Relaxed surfaces of KCo2P2 (I4/mmm)

Miller indices refer to the conventional cell with roughly a = 3.8 Å, c = 12.4 Å. A slab's termination, or an adsorbate's site, needn't be the most stable one. Unless it was free, the lattice is the bulk crystal's, which may come from another functional.

A (001) slab (8 Co, 4 K and 8 P atoms), relaxed in r2SCAN:
20
Lattice="5.1408 0 0 0 5.1408 0 0 0 28.8074" pbc="T T F"
K 0 0 8.047
P 2.57 0 9.884
P 0 2.57 9.884
Co 1.286 1.286 11.09
Co 3.855 1.286 11.09
Co 1.286 3.855 11.09
Co 3.855 3.855 11.09
P 0 0 12.284
P 2.57 2.57 12.288
K 2.57 0 14.404
K 0 2.57 14.404
P 0 0 16.52
P 2.57 2.57 16.523
Co 1.284 1.284 17.717
Co 3.857 1.284 17.717
Co 1.284 3.857 17.717
Co 3.857 3.857 17.717
P 2.57 0 18.924
P 0 2.57 18.924
K 2.57 2.57 20.76

A (001) slab (4 Co, 2 K and 4 P atoms), relaxed in r2SCAN with the first 4 atoms held:
10
Lattice="3.6351 0 0 0 3.6351 0 0 0 26.6952" pbc="T T F"
Co 1.818 0 11.092
Co 0 1.818 11.092
P 0 0 12.292
K 1.818 1.818 14.404
K 0 0 8.024
P 1.818 1.818 9.879
P 0 0 16.517
Co 1.818 0 17.721
Co 0 1.818 17.721
P 1.818 1.818 18.902
